Relaxed structures from a DFT study of these cases, among others:
- the etch reaction AlF3(s) + HBr(g) → AlF2Br(g) + HF(g) of bulk AlF3 (R-3c)
- the reaction Al* + 3 F* + HBr(g) → AlF2Br(g) + HF(g) at the added Al atom (originally bonded to 5 F) on α-AlF3(01-12) with one added AlF3 unit
- the reaction Al* + 3 F* → AlF3(g) at the added Al atom (originally bonded to 5 F) on α-AlF3(01-12) with one added AlF3 unit
- the reaction AlBr* + 2 F* → AlF2Br(g) at the added Al atom (originally bonded to 5 F) on α-AlF3(01-12) with one added AlF3 unit
- gaseous AlF2Br
- the reaction Al* + 3 F* + SiBr4(g) → AlF2Br(g) + SiFBr3(g) at the added Al atom (originally bonded to 5 F) on α-AlF3(01-12) with one added AlF3 unit
- the added Al atom (originally bonded to 5 F) carrying 1 Br (the surface has 1 F fewer) on α-AlF3(01-12) with one added AlF3 unit
- the reaction Al* + F* + SiBr4(g) → AlBr* + SiFBr3(g) at the added Al atom (originally bonded to 5 F) on α-AlF3(01-12) with one added AlF3 unit

They can include metastable forms and reference structures, such as a clean host or a free molecule. Learned potentials proposed many of the starting structures, and made any amorphous part.

A slab (49 Al and 147 F atoms), relaxed in r2SCAN+rVV10 with the first 56 atoms held:
196
Lattice="13.872 0 0 0.5614 13.8607 0 0 0 32.5" pbc="T T F"
F 6.68 0.451 6
F 13.616 0.451 6.001
F 3.353 3.916 6
F 10.285 3.914 6.001
F 6.958 7.379 6.001
F 13.898 7.383 6
F 3.633 10.847 6
F 10.57 10.849 6.001
F 1.965 0.369 7.363
F 8.901 0.369 7.363
F 3.991 1.794 7.396
F 10.927 1.794 7.397
F 5.574 3.834 7.363
F 12.509 3.834 7.362
F 0.663 5.26 7.395
F 7.6 5.259 7.396
F 2.246 7.3 7.363
F 9.181 7.299 7.362
F 4.272 8.725 7.396
F 11.207 8.725 7.395
F 5.854 10.765 7.363
F 12.791 10.765 7.363
F 0.944 12.19 7.396
F 7.88 12.19 7.396
Al 0.153 0.141 7.579
Al 7.089 0.141 7.579
Al 3.762 3.606 7.579
Al 10.697 3.606 7.58
Al 0.434 7.072 7.579
Al 7.37 7.071 7.579
Al 4.042 10.536 7.579
Al 10.978 10.537 7.579
Al 3.605 0.18 7.966
Al 10.541 0.18 7.967
Al 0.277 3.646 7.966
Al 7.214 3.645 7.967
Al 3.886 7.111 7.966
Al 10.822 7.111 7.965
Al 0.559 10.576 7.966
Al 7.494 10.576 7.966
F 6.93 1.913 8.076
F 13.866 1.913 8.076
F 2.002 3.298 8.083
F 8.938 3.297 8.086
F 3.603 5.378 8.076
F 10.539 5.378 8.075
F 5.611 6.763 8.085
F 12.546 6.763 8.082
F 7.211 8.843 8.075
F 14.147 8.843 8.077
F 2.283 10.227 8.084
F 9.219 10.228 8.083
F 3.883 12.308 8.076
F 10.819 12.308 8.077
F 5.891 13.693 8.084
F 12.827 13.693 8.084
F 11.035 3.354 9.428
F 0.813 6.845 9.405
F 7.741 6.805 9.428
F 4.416 10.25 9.419
F 11.349 10.276 9.43
F 8.043 13.734 9.424
F 4.09 3.346 9.457
F 1.082 13.784 9.461
F 3.293 0.619 9.603
F 10.252 0.603 9.624
F 13.888 4.012 9.612
F 6.955 4.062 9.626
F 3.563 7.527 9.613
F 10.498 7.538 9.612
F 14.119 10.95 9.625
F 7.182 10.992 9.619
F 5.477 0.588 10.846
F 4.564 12.383 10.831
F 12.409 0.615 10.941
F 7.654 2.008 10.911
F 4.264 5.462 10.88
F 11.199 5.493 10.896
F 5.722 7.515 10.872
F 12.653 7.59 10.886
F 7.868 8.941 10.902
F 2.404 10.966 10.892
F 9.338 11 10.893
F 11.503 12.415 10.892
F 9.075 4.091 10.988
F 0.947 8.934 10.968
Al 7.225 0.273 11.143
F 0.687 2.021 11.1
F 2.123 4.052 11.084
Al 0.531 7.212 11.129
Al 7.468 7.197 11.147
Al 4.155 10.652 11.135
Al 11.093 10.681 11.15
Al 0.285 0.252 11.224
Al 3.906 3.72 11.213
Al 10.813 3.744 11.16
Al 3.761 0.253 11.303
Al 4.006 7.185 11.344
Al 10.94 7.228 11.346
Al 10.691 0.286 11.369
Al 7.359 3.734 11.387
Al 0.371 3.775 11.351
F 13.94 5.54 11.429
Al 0.688 10.662 11.381
Al 7.625 10.672 11.359
F 12.508 3.369 11.508
F 3.515 2.001 11.641
F 10.403 2.047 11.633
F 5.636 3.348 11.554
F 7.08 5.498 11.627
F 2.247 6.858 11.592
F 9.187 6.888 11.611
F 3.768 8.955 11.613
F 10.675 8.988 11.616
F 5.871 10.346 11.618
F 12.802 10.337 11.633
F 7.38 12.436 11.62
F 14.304 12.398 11.579
F 2.587 13.764 11.587
F 9.497 13.799 11.62
F 6.894 0.732 12.889
F 3.848 4.182 12.944
F 10.696 4.207 12.944
F 14.094 7.485 12.925
F 7.139 7.648 12.888
F 3.845 11.126 12.877
F 10.79 11.158 12.891
F 13.888 0.482 12.978
F 4.79 13.741 12.99
F 11.075 0.01 13.089
F 7.689 3.485 13.132
F 0.373 3.932 13.113
F 4.396 6.918 13.058
F 11.317 6.965 13.064
F 1.066 10.423 13.118
F 8.001 10.396 13.087
F 2.198 0.627 14.241
F 4.323 2.034 14.302
F 2.336 7.478 14.341
F 9.061 0.624 14.401
F 11.239 2.169 14.392
F 9.275 7.589 14.382
F 4.503 9.034 14.389
F 11.45 9.097 14.392
F 5.981 10.997 14.443
F 8.135 12.528 14.425
Al 7.324 0.404 14.534
F 2.22 3.42 14.476
F 7.839 5.601 14.506
Al 7.535 7.334 14.542
Al 4.241 10.768 14.523
Al 11.188 10.836 14.544
F 12.937 11.033 14.486
Al 10.922 3.885 14.634
Al 0.611 7.311 14.603
F 1.275 12.502 14.607
Al 3.917 0.331 14.724
Al 0.441 0.391 14.734
F 13.927 2.127 14.671
Al 3.976 3.777 14.702
F 5.726 4.045 14.658
Al 10.845 0.416 14.916
Al 0.532 3.799 14.902
Al 4.099 7.27 14.882
Al 11.024 7.367 14.887
Al 7.756 10.776 14.928
Al 7.486 3.839 15.013
F 0.872 5.583 15.026
Al 0.828 10.777 14.988
F 5.67 0.067 15.12
F 9.294 3.523 15.116
F 12.624 4.124 15.145
F 3.747 5.496 15.099
F 10.695 5.573 15.097
F 5.902 7.004 15.109
F 12.817 7.039 15.096
F 0.524 8.958 15.148
F 2.64 10.454 15.147
F 9.556 10.494 15.111
F 4.131 12.451 15.114
F 12.61 0.08 15.165
F 7.198 2.019 15.195
F 7.425 8.978 15.157
F 11.056 12.476 15.157
F 1.071 0.818 16.405
F 3.502 0.828 16.383
F 3.587 3.25 16.408
F 3.751 7.722 16.446
F 10.502 0.896 16.473
F 10.736 7.787 16.471
F 7.458 11.21 16.505
F 1.044 3.364 16.575
F 7.342 4.225 16.621
F 0.522 11.069 16.593
Al 2.3 2.064 16.987
F 2.338 2.022 18.612

A slab (49 Al, 1 Br and 146 F atoms), relaxed in r2SCAN+rVV10 with the first 56 atoms held:
196
Lattice="13.872 0 0 0.5614 13.8607 0 0 0 32.5" pbc="T T F"
F 6.68 0.451 6
F 13.616 0.451 6.001
F 3.353 3.916 6
F 10.285 3.914 6.001
F 6.958 7.379 6.001
F 13.898 7.383 6
F 3.633 10.847 6
F 10.57 10.849 6.001
F 1.965 0.369 7.363
F 8.901 0.369 7.363
F 3.991 1.794 7.396
F 10.927 1.794 7.397
F 5.574 3.834 7.363
F 12.509 3.834 7.362
F 0.663 5.26 7.395
F 7.6 5.259 7.396
F 2.246 7.3 7.363
F 9.181 7.299 7.362
F 4.272 8.725 7.396
F 11.207 8.725 7.395
F 5.854 10.765 7.363
F 12.791 10.765 7.363
F 0.944 12.19 7.396
F 7.88 12.19 7.396
Al 0.153 0.141 7.579
Al 7.089 0.141 7.579
Al 3.762 3.606 7.579
Al 10.697 3.606 7.58
Al 0.434 7.072 7.579
Al 7.37 7.071 7.579
Al 4.042 10.536 7.579
Al 10.978 10.537 7.579
Al 3.605 0.18 7.966
Al 10.541 0.18 7.967
Al 0.277 3.646 7.966
Al 7.214 3.645 7.967
Al 3.886 7.111 7.966
Al 10.822 7.111 7.965
Al 0.559 10.576 7.966
Al 7.494 10.576 7.966
F 6.93 1.913 8.076
F 13.866 1.913 8.076
F 2.002 3.298 8.083
F 8.938 3.297 8.086
F 3.603 5.378 8.076
F 10.539 5.378 8.075
F 5.611 6.763 8.085
F 12.546 6.763 8.082
F 7.211 8.843 8.075
F 14.147 8.843 8.077
F 2.283 10.227 8.084
F 9.219 10.228 8.083
F 3.883 12.308 8.076
F 10.819 12.308 8.077
F 5.891 13.693 8.084
F 12.827 13.693 8.084
F 11.034 3.353 9.427
F 0.812 6.846 9.406
F 7.741 6.805 9.427
F 4.416 10.25 9.419
F 11.349 10.275 9.431
F 8.043 13.734 9.424
F 4.088 3.346 9.457
F 1.082 13.784 9.461
F 3.294 0.619 9.603
F 10.252 0.602 9.624
F 13.89 4.013 9.612
F 6.956 4.062 9.626
F 3.562 7.527 9.613
F 10.498 7.538 9.612
F 14.119 10.95 9.625
F 7.182 10.992 9.619
F 5.478 0.589 10.847
F 4.564 12.383 10.831
F 12.409 0.614 10.94
F 7.655 2.007 10.912
F 4.263 5.462 10.879
F 11.199 5.492 10.896
F 5.721 7.515 10.871
F 12.653 7.59 10.887
F 7.867 8.941 10.902
F 2.404 10.966 10.892
F 9.338 10.999 10.895
F 11.502 12.414 10.894
F 9.075 4.09 10.99
F 0.947 8.933 10.969
Al 7.225 0.273 11.144
F 0.688 2.021 11.099
F 2.124 4.052 11.09
Al 0.53 7.212 11.131
Al 7.467 7.197 11.146
Al 4.155 10.652 11.134
Al 0.285 0.252 11.223
Al 3.907 3.72 11.213
Al 10.813 3.742 11.159
Al 11.093 10.679 11.151
Al 3.762 0.253 11.303
Al 4.005 7.185 11.344
Al 10.94 7.227 11.346
Al 10.692 0.284 11.369
Al 7.359 3.733 11.387
Al 0.37 3.775 11.352
F 13.939 5.54 11.43
Al 0.688 10.662 11.381
Al 7.625 10.672 11.36
F 12.509 3.367 11.504
F 3.515 2.001 11.642
F 10.404 2.045 11.633
F 5.637 3.346 11.552
F 7.079 5.498 11.627
F 2.246 6.858 11.594
F 9.186 6.888 11.611
F 3.768 8.955 11.613
F 10.675 8.987 11.617
F 5.871 10.347 11.618
F 12.802 10.336 11.633
F 7.38 12.436 11.621
F 14.304 12.398 11.579
F 2.587 13.764 11.587
F 9.497 13.798 11.621
F 6.896 0.732 12.891
F 3.858 4.184 12.944
F 10.699 4.204 12.942
F 14.092 7.485 12.928
F 7.135 7.648 12.887
F 3.846 11.126 12.877
F 10.793 11.154 12.894
F 13.888 0.485 12.976
F 4.792 13.741 12.989
F 11.075 0.006 13.089
F 7.685 3.485 13.133
F 0.366 3.932 13.113
F 4.393 6.919 13.058
F 11.321 6.965 13.064
F 1.064 10.421 13.119
F 8.001 10.397 13.088
F 2.199 0.628 14.238
F 4.322 2.035 14.302
F 2.333 7.477 14.344
F 9.063 0.624 14.406
F 11.241 2.165 14.389
F 9.274 7.589 14.365
F 4.503 9.034 14.387
F 11.447 9.095 14.408
F 5.981 10.997 14.443
F 8.135 12.529 14.43
Al 7.325 0.405 14.536
F 2.22 3.43 14.469
F 7.839 5.601 14.503
Al 7.535 7.333 14.54
Al 4.242 10.768 14.522
Al 11.187 10.834 14.548
F 12.936 11.029 14.496
Al 10.924 3.879 14.632
Al 0.607 7.313 14.607
F 1.278 12.502 14.597
Al 3.916 0.333 14.723
Al 0.444 0.39 14.732
F 13.929 2.126 14.671
Al 3.974 3.776 14.703
F 5.726 4.044 14.672
Al 10.848 0.414 14.916
Al 0.533 3.798 14.902
Al 4.098 7.271 14.882
Al 11.017 7.362 14.887
Al 7.755 10.776 14.93
Al 7.488 3.84 15.016
F 0.865 5.584 15.028
Al 0.831 10.779 14.989
F 5.669 0.069 15.12
F 9.296 3.517 15.111
F 12.624 4.12 15.149
F 3.747 5.497 15.101
F 10.694 5.567 15.088
F 5.902 7.005 15.109
F 12.812 7.044 15.104
F 2.641 10.452 15.145
F 9.554 10.496 15.115
F 4.131 12.452 15.113
F 12.613 0.077 15.162
F 7.199 2.02 15.199
F 0.525 8.96 15.156
F 7.427 8.978 15.157
F 11.056 12.475 15.159
F 1.074 0.816 16.405
F 3.502 0.828 16.383
F 3.582 3.247 16.408
F 3.751 7.725 16.446
F 10.509 0.895 16.474
F 10.709 7.765 16.471
F 7.455 11.208 16.507
F 1.046 3.361 16.574
F 7.357 4.231 16.624
F 0.537 11.081 16.595
Al 2.301 2.058 17.023
Br 2.357 1.997 19.239

A slab (49 Al, 1 Br and 146 F atoms), relaxed in r2SCAN+rVV10 with the first 56 atoms held:
196
Lattice="13.872 0 0 0.5614 13.8607 0 0 0 32.5" pbc="T T F"
F 6.68 0.451 6
F 13.616 0.451 6.001
F 3.353 3.916 6
F 10.285 3.914 6.001
F 6.958 7.379 6.001
F 13.898 7.383 6
F 3.633 10.847 6
F 10.57 10.849 6.001
F 1.965 0.369 7.363
F 8.901 0.369 7.363
F 3.991 1.794 7.396
F 10.927 1.794 7.397
F 5.574 3.834 7.363
F 12.509 3.834 7.362
F 0.663 5.26 7.395
F 7.6 5.259 7.396
F 2.246 7.3 7.363
F 9.181 7.299 7.362
F 4.272 8.725 7.396
F 11.207 8.725 7.395
F 5.854 10.765 7.363
F 12.791 10.765 7.363
F 0.944 12.19 7.396
F 7.88 12.19 7.396
Al 0.153 0.141 7.579
Al 7.089 0.141 7.579
Al 3.762 3.606 7.579
Al 10.697 3.606 7.58
Al 0.434 7.072 7.579
Al 7.37 7.071 7.579
Al 4.042 10.536 7.579
Al 10.978 10.537 7.579
Al 3.605 0.18 7.966
Al 10.541 0.18 7.967
Al 0.277 3.646 7.966
Al 7.214 3.645 7.967
Al 3.886 7.111 7.966
Al 10.822 7.111 7.965
Al 0.559 10.576 7.966
Al 7.494 10.576 7.966
F 6.93 1.913 8.076
F 13.866 1.913 8.076
F 2.002 3.298 8.083
F 8.938 3.297 8.086
F 3.603 5.378 8.076
F 10.539 5.378 8.075
F 5.611 6.763 8.085
F 12.546 6.763 8.082
F 7.211 8.843 8.075
F 14.147 8.843 8.077
F 2.283 10.227 8.084
F 9.219 10.228 8.083
F 3.883 12.308 8.076
F 10.819 12.308 8.077
F 5.891 13.693 8.084
F 12.827 13.693 8.084
F 11.038 3.35 9.422
F 0.808 6.824 9.413
F 7.745 6.805 9.426
F 4.416 10.259 9.422
F 11.35 10.27 9.425
F 8.037 13.734 9.422
F 4.097 3.347 9.452
F 1.08 13.768 9.463
F 3.293 0.615 9.607
F 10.248 0.607 9.62
F 13.897 4.042 9.613
F 6.957 4.065 9.624
F 3.563 7.536 9.611
F 10.503 7.534 9.613
F 7.179 10.993 9.618
F 14.121 10.968 9.623
F 4.566 12.392 10.845
F 5.473 0.592 10.857
F 12.408 0.601 10.944
F 7.653 2.008 10.904
F 4.271 5.472 10.866
F 11.206 5.486 10.894
F 5.729 7.524 10.865
F 12.66 7.563 10.889
F 0.941 8.928 10.933
F 7.872 8.942 10.9
F 2.404 10.972 10.894
F 9.337 10.995 10.887
F 11.496 12.409 10.878
F 0.694 2.013 11.032
F 9.083 4.091 10.98
Al 7.22 0.274 11.141
F 2.131 4.051 11.078
Al 0.538 7.202 11.136
Al 7.473 7.198 11.144
Al 4.156 10.661 11.14
Al 11.092 10.674 11.143
Al 0.286 0.254 11.225
Al 3.915 3.729 11.201
Al 10.82 3.737 11.155
Al 3.758 0.262 11.315
Al 4.014 7.197 11.338
Al 10.946 7.218 11.347
Al 10.684 0.28 11.355
Al 7.368 3.735 11.381
Al 0.383 3.755 11.352
Al 0.689 10.657 11.371
Al 7.625 10.673 11.357
F 12.517 3.36 11.491
F 13.972 5.522 11.507
F 3.517 2.013 11.639
F 10.405 2.042 11.626
F 5.644 3.353 11.555
F 7.085 5.5 11.625
F 2.256 6.864 11.596
F 9.192 6.885 11.61
F 3.767 8.965 11.611
F 10.685 8.979 11.613
F 5.871 10.349 11.62
F 12.803 10.337 11.621
F 7.378 12.437 11.617
F 14.315 12.4 11.616
F 2.586 13.772 11.602
F 9.489 13.796 11.608
F 6.893 0.733 12.887
F 3.855 4.21 12.923
F 10.72 4.194 12.94
F 14.101 7.52 12.923
F 7.152 7.651 12.884
F 3.849 11.144 12.885
F 10.786 11.141 12.883
F 0.044 0.576 12.976
F 4.413 6.949 13.048
F 4.757 13.768 13.017
F 7.725 3.481 13.118
F 0.392 3.769 13.125
F 11.327 6.957 13.065
F 1.066 10.347 13.094
F 8.001 10.405 13.084
F 11.605 13.848 13.065
F 4.349 2.061 14.284
F 2.346 7.499 14.338
F 2.184 0.629 14.37
F 9.059 0.636 14.395
F 11.272 2.146 14.369
F 9.292 7.588 14.384
F 4.521 9.063 14.393
F 11.454 9.08 14.415
F 5.988 11.028 14.446
F 1.265 12.45 14.427
F 8.144 12.536 14.432
Al 7.324 0.411 14.532
F 2.276 3.417 14.494
F 7.871 5.606 14.488
Al 7.551 7.337 14.538
Al 4.249 10.801 14.533
Al 11.184 10.82 14.535
F 12.931 11.011 14.456
Al 10.962 3.859 14.627
F 5.771 4.082 14.602
Al 0.624 7.31 14.595
Al 0.415 0.313 14.735
Al 4.026 3.816 14.671
Al 3.925 0.374 14.765
Al 10.829 0.395 14.887
F 0.125 2.065 14.869
Al 0.59 3.76 14.931
Al 4.117 7.302 14.873
Al 11.037 7.346 14.893
Al 0.831 10.759 14.938
Al 7.76 10.781 14.927
Al 7.52 3.846 14.992
F 0.886 5.564 14.954
F 5.679 0.079 15.128
F 9.327 3.507 15.103
F 12.67 4.086 15.147
F 3.771 5.534 15.059
F 10.735 5.547 15.09
F 5.92 7.013 15.104
F 12.836 7.031 15.101
F 7.429 8.984 15.145
F 2.645 10.467 15.136
F 9.553 10.477 15.103
F 11.03 12.457 15.145
F 13.131 13.855 15.051
F 7.203 2.032 15.182
F 0.532 8.953 15.171
F 4.144 12.482 15.155
F 3.611 0.978 16.417
F 3.748 3.387 16.403
F 3.763 7.744 16.439
F 10.532 0.886 16.451
F 10.737 7.737 16.482
F 0.534 11.14 16.528
F 7.472 11.205 16.508
F 1.195 3.45 16.622
F 7.371 4.233 16.599
Br 0.88 0.401 17.174
Al 2.526 2.267 17.166
F 2.795 2.467 18.761

A slab (49 Al, 1 Br and 146 F atoms), relaxed in r2SCAN+rVV10 with the first 56 atoms held:
196
Lattice="13.872 0 0 0.5614 13.8607 0 0 0 32.5" pbc="T T F"
F 6.68 0.451 6
F 13.616 0.451 6.001
F 3.353 3.916 6
F 10.285 3.914 6.001
F 6.958 7.379 6.001
F 13.898 7.383 6
F 3.633 10.847 6
F 10.57 10.849 6.001
F 1.965 0.369 7.363
F 8.901 0.369 7.363
F 3.991 1.794 7.396
F 10.927 1.794 7.397
F 5.574 3.834 7.363
F 12.509 3.834 7.362
F 0.663 5.26 7.395
F 7.6 5.259 7.396
F 2.246 7.3 7.363
F 9.181 7.299 7.362
F 4.272 8.725 7.396
F 11.207 8.725 7.395
F 5.854 10.765 7.363
F 12.791 10.765 7.363
F 0.944 12.19 7.396
F 7.88 12.19 7.396
Al 0.153 0.141 7.579
Al 7.089 0.141 7.579
Al 3.762 3.606 7.579
Al 10.697 3.606 7.58
Al 0.434 7.072 7.579
Al 7.37 7.071 7.579
Al 4.042 10.536 7.579
Al 10.978 10.537 7.579
Al 3.605 0.18 7.966
Al 10.541 0.18 7.967
Al 0.277 3.646 7.966
Al 7.214 3.645 7.967
Al 3.886 7.111 7.966
Al 10.822 7.111 7.965
Al 0.559 10.576 7.966
Al 7.494 10.576 7.966
F 6.93 1.913 8.076
F 13.866 1.913 8.076
F 2.002 3.298 8.083
F 8.938 3.297 8.086
F 3.603 5.378 8.076
F 10.539 5.378 8.075
F 5.611 6.763 8.085
F 12.546 6.763 8.082
F 7.211 8.843 8.075
F 14.147 8.843 8.077
F 2.283 10.227 8.084
F 9.219 10.228 8.083
F 3.883 12.308 8.076
F 10.819 12.308 8.077
F 5.891 13.693 8.084
F 12.827 13.693 8.084
F 11.08 3.34 9.42
F 0.809 6.808 9.425
F 7.749 6.807 9.422
F 4.418 10.263 9.42
F 11.356 10.272 9.425
F 1.091 13.733 9.423
F 8.031 13.73 9.422
F 4.121 3.354 9.457
F 3.279 0.612 9.604
F 10.233 0.602 9.618
F 6.904 4.07 9.613
F 13.855 4.071 9.617
F 3.576 7.521 9.62
F 10.511 7.536 9.615
F 7.18 10.999 9.615
F 14.118 11.001 9.616
F 4.552 12.402 10.849
F 5.457 0.586 10.873
F 12.396 0.6 10.891
F 0.671 2.014 10.88
F 7.614 2.008 10.874
F 2.138 4.06 10.939
F 9.072 4.067 10.863
F 4.276 5.474 10.936
F 11.214 5.484 10.883
F 5.737 7.528 10.876
F 12.672 7.534 10.881
F 0.946 8.949 10.883
F 7.884 8.949 10.882
F 2.409 10.995 10.884
F 9.345 10.996 10.879
F 11.496 12.413 10.887
Al 0.275 0.277 11.137
Al 7.213 0.275 11.138
Al 10.819 3.744 11.138
Al 0.552 7.208 11.145
Al 7.487 7.205 11.14
Al 4.16 10.666 11.136
Al 11.097 10.674 11.142
Al 3.89 3.734 11.216
Al 3.74 0.269 11.311
Al 7.361 3.743 11.345
Al 10.68 0.282 11.355
Al 0.417 3.747 11.356
Al 4.024 7.205 11.36
Al 10.96 7.212 11.352
Al 0.694 10.675 11.351
Al 7.633 10.675 11.351
F 3.499 2.012 11.625
F 10.429 2.044 11.613
F 5.621 3.395 11.608
F 12.533 3.418 11.599
F 7.106 5.507 11.611
F 14.031 5.512 11.615
F 2.267 6.893 11.617
F 9.206 6.889 11.61
F 3.772 8.976 11.612
F 10.708 8.977 11.614
F 5.877 10.355 11.613
F 12.814 10.354 11.615
F 7.382 12.438 11.612
F 14.318 12.44 11.616
F 2.553 13.805 11.603
F 9.49 13.812 11.616
F 6.901 0.729 12.878
F 13.871 0.743 12.882
F 10.52 4.204 12.877
F 7.182 7.684 12.873
F 14.116 7.679 12.881
F 3.86 11.149 12.88
F 10.79 11.139 12.879
F 7.797 3.466 13.045
F 3.632 4.134 12.966
F 4.671 13.778 13.029
F 11.071 0.015 13.075
F 0.766 3.466 13.072
F 11.348 6.944 13.071
F 4.421 6.968 13.073
F 1.084 10.401 13.072
F 8.02 10.415 13.074
F 4.252 2.05 14.307
F 5.77 4.1 14.319
F 9.061 0.65 14.424
F 11.205 2.144 14.427
F 12.657 4.103 14.441
F 0.932 5.615 14.416
F 7.898 5.623 14.371
F 2.396 7.584 14.422
F 9.336 7.586 14.42
F 4.557 9.08 14.417
F 11.482 9.08 14.41
F 12.941 11.034 14.43
F 6.005 11.054 14.416
F 1.222 12.54 14.381
F 8.164 12.55 14.428
Al 0.357 0.407 14.535
Al 7.326 0.427 14.533
Al 10.916 3.885 14.532
Al 0.658 7.35 14.53
Al 7.594 7.352 14.521
Al 4.27 10.804 14.525
Al 11.197 10.813 14.529
F 2.13 0.605 14.552
Al 4.048 3.832 14.703
Al 3.911 0.359 14.784
Al 10.817 0.4 14.921
Al 0.56 3.864 14.909
Al 7.489 3.886 14.875
Al 4.165 7.316 14.914
Al 11.098 7.334 14.915
Al 0.835 10.794 14.909
Al 7.774 10.797 14.919
F 2.324 3.511 15.046
F 5.671 0.074 15.065
F 12.613 0.069 15.101
F 0.231 2.046 15.132
F 7.164 2.078 15.085
F 9.289 3.559 15.096
F 10.786 5.536 15.128
F 3.846 5.55 15.101
F 5.974 7.02 15.098
F 12.899 7.034 15.1
F 0.53 9.002 15.14
F 7.457 9.003 15.125
F 2.644 10.507 15.097
F 9.57 10.491 15.106
F 11.064 12.46 15.127
F 4.149 12.473 15.166
F 4.459 3.374 16.421
F 10.535 0.805 16.506
F 3.725 0.862 16.493
F 0.286 4.265 16.497
F 7.197 4.326 16.451
F 3.884 7.762 16.491
F 10.808 7.762 16.493
F 7.464 11.222 16.495
F 0.571 11.256 16.483
Al 4.42 2.078 17.607
Br 6.436 1.315 18.187
F 3.239 2.415 18.678

A slab (48 Al and 144 F atoms), relaxed in r2SCAN+rVV10 with the first 56 atoms held:
192
Lattice="13.872 0 0 0.5614 13.8607 0 0 0 32.5" pbc="T T F"
F 6.68 0.451 6
F 13.616 0.451 6.001
F 3.353 3.916 6
F 10.285 3.914 6.001
F 6.958 7.379 6.001
F 13.898 7.383 6
F 3.633 10.847 6
F 10.57 10.849 6.001
F 1.965 0.369 7.363
F 8.901 0.369 7.363
F 3.991 1.794 7.396
F 10.927 1.794 7.397
F 5.574 3.834 7.363
F 12.509 3.834 7.362
F 0.663 5.26 7.395
F 7.6 5.259 7.396
F 2.246 7.3 7.363
F 9.181 7.299 7.362
F 4.272 8.725 7.396
F 11.207 8.725 7.395
F 5.854 10.765 7.363
F 12.791 10.765 7.363
F 0.944 12.19 7.396
F 7.88 12.19 7.396
Al 0.153 0.141 7.579
Al 7.089 0.141 7.579
Al 3.762 3.606 7.579
Al 10.697 3.606 7.58
Al 0.434 7.072 7.579
Al 7.37 7.071 7.579
Al 4.042 10.536 7.579
Al 10.978 10.537 7.579
Al 3.605 0.18 7.966
Al 10.541 0.18 7.967
Al 0.277 3.646 7.966
Al 7.214 3.645 7.967
Al 3.886 7.111 7.966
Al 10.822 7.111 7.965
Al 0.559 10.576 7.966
Al 7.494 10.576 7.966
F 6.93 1.913 8.076
F 13.866 1.913 8.076
F 2.002 3.298 8.083
F 8.938 3.297 8.086
F 3.603 5.378 8.076
F 10.539 5.378 8.075
F 5.611 6.763 8.085
F 12.546 6.763 8.082
F 7.211 8.843 8.075
F 14.147 8.843 8.077
F 2.283 10.227 8.084
F 9.219 10.228 8.083
F 3.883 12.308 8.076
F 10.819 12.308 8.077
F 5.891 13.693 8.084
F 12.827 13.693 8.084
F 4.139 3.339 9.424
F 11.076 3.339 9.424
F 0.811 6.804 9.424
F 7.748 6.805 9.423
F 4.421 10.27 9.423
F 11.356 10.27 9.424
F 1.093 13.735 9.423
F 8.029 13.735 9.424
F 3.295 0.603 9.616
F 10.23 0.602 9.616
F 6.902 4.067 9.616
F 13.839 4.068 9.616
F 3.574 7.533 9.616
F 10.512 7.533 9.616
F 7.184 10.998 9.616
F 14.119 10.998 9.616
F 5.459 0.597 10.881
F 12.394 0.596 10.879
F 0.669 2.015 10.883
F 7.604 2.014 10.884
F 2.131 4.062 10.881
F 9.066 4.061 10.879
F 4.277 5.479 10.884
F 11.213 5.48 10.883
F 5.739 7.526 10.879
F 12.675 7.527 10.881
F 0.949 8.944 10.884
F 7.886 8.945 10.883
F 2.411 10.991 10.879
F 9.348 10.992 10.881
F 4.558 12.41 10.883
F 11.494 12.41 10.884
Al 0.274 0.275 11.141
Al 7.21 0.275 11.143
Al 3.882 3.74 11.143
Al 10.818 3.74 11.141
Al 0.555 7.205 11.143
Al 7.491 7.205 11.141
Al 4.163 10.671 11.141
Al 11.099 10.67 11.143
Al 3.746 0.278 11.353
Al 10.681 0.278 11.353
Al 0.418 3.743 11.353
Al 7.353 3.743 11.353
Al 4.026 7.208 11.352
Al 10.962 7.209 11.353
Al 0.698 10.673 11.352
Al 7.635 10.674 11.353
F 3.495 2.042 11.615
F 10.432 2.041 11.614
F 5.599 3.419 11.612
F 12.536 3.419 11.611
F 7.104 5.506 11.614
F 14.039 5.507 11.615
F 2.272 6.885 11.612
F 9.208 6.884 11.611
F 3.776 8.972 11.614
F 10.712 8.972 11.615
F 5.881 10.349 11.611
F 12.816 10.35 11.612
F 7.384 12.437 11.615
F 14.321 12.437 11.614
F 2.553 13.815 11.611
F 9.489 13.815 11.612
F 6.907 0.737 12.881
F 13.841 0.739 12.877
F 3.577 4.203 12.881
F 10.511 4.204 12.876
F 7.184 7.668 12.877
F 14.122 7.668 12.881
F 3.856 11.135 12.876
F 10.795 11.133 12.881
F 4.137 0.007 13.071
F 11.07 0.004 13.071
F 0.81 3.472 13.071
F 7.741 3.469 13.071
F 4.414 6.934 13.07
F 11.353 6.937 13.071
F 1.087 10.398 13.07
F 8.027 10.402 13.071
F 2.121 0.625 14.417
F 9.058 0.625 14.426
F 4.261 2.141 14.418
F 11.203 2.139 14.404
F 5.727 4.091 14.424
F 12.664 4.091 14.41
F 0.934 5.605 14.42
F 7.875 5.603 14.408
F 2.4 7.556 14.426
F 9.337 7.555 14.414
F 4.549 9.069 14.404
F 11.479 9.07 14.419
F 6.01 11.022 14.412
F 12.946 11.021 14.426
F 1.221 12.533 14.402
F 8.153 12.535 14.42
Al 0.379 0.409 14.526
Al 7.314 0.412 14.532
Al 3.984 3.878 14.532
Al 10.922 3.875 14.525
Al 0.657 7.343 14.532
Al 7.595 7.34 14.526
Al 4.268 10.806 14.526
Al 11.202 10.808 14.532
Al 3.884 0.393 14.917
Al 10.824 0.395 14.915
Al 0.553 3.857 14.915
Al 7.494 3.859 14.916
Al 4.168 7.326 14.915
Al 11.099 7.322 14.916
Al 0.841 10.791 14.915
Al 7.771 10.787 14.916
F 5.685 0.093 15.101
F 12.624 0.086 15.095
F 0.254 2.055 15.127
F 7.19 2.059 15.134
F 2.355 3.56 15.103
F 9.295 3.552 15.095
F 3.862 5.526 15.135
F 10.798 5.521 15.128
F 5.967 7.017 15.095
F 12.9 7.025 15.102
F 0.534 8.99 15.135
F 7.47 8.986 15.126
F 2.641 10.482 15.094
F 9.573 10.489 15.103
F 4.144 12.451 15.129
F 11.08 12.455 15.135
F 3.587 0.808 16.497
F 10.547 0.829 16.494
F 0.245 4.266 16.494
F 7.208 4.285 16.495
F 10.796 7.736 16.495
F 3.887 7.758 16.493
F 0.561 11.223 16.493
F 7.467 11.198 16.495
